Relaxed crystal structures

BiAsS3 (Pnma), relaxed in HSE06+D3:
{"group": "Pnma", "cell": {"a": 10.807, "b": 3.717, "c": 11.009}, "sites": [["Bi", "4c", 0.0009, 0.25, 0.1677], ["As", "4c", 0.3603, 0.25, 0.9501], ["S", "4c", 0.055, 0.25, 0.6184], ["S", "4c", 0.2012, 0.25, 0.3169], ["S", "4c", 0.3694, 0.25, 0.5622]]}
